Relaxed crystal structures

Hf2Mn (Fd-3m), no spin, relaxed in r2SCAN:
{"group": "Fd-3m", "origin": 2, "cell": {"a": 11.95}, "sites": [["Hf", "16c", 0, 0, 0], ["Hf", "48f", 0.4356, 0.125, 0.125], ["Mn", "32e", 0.2096, 0.2096, 0.2096]]}
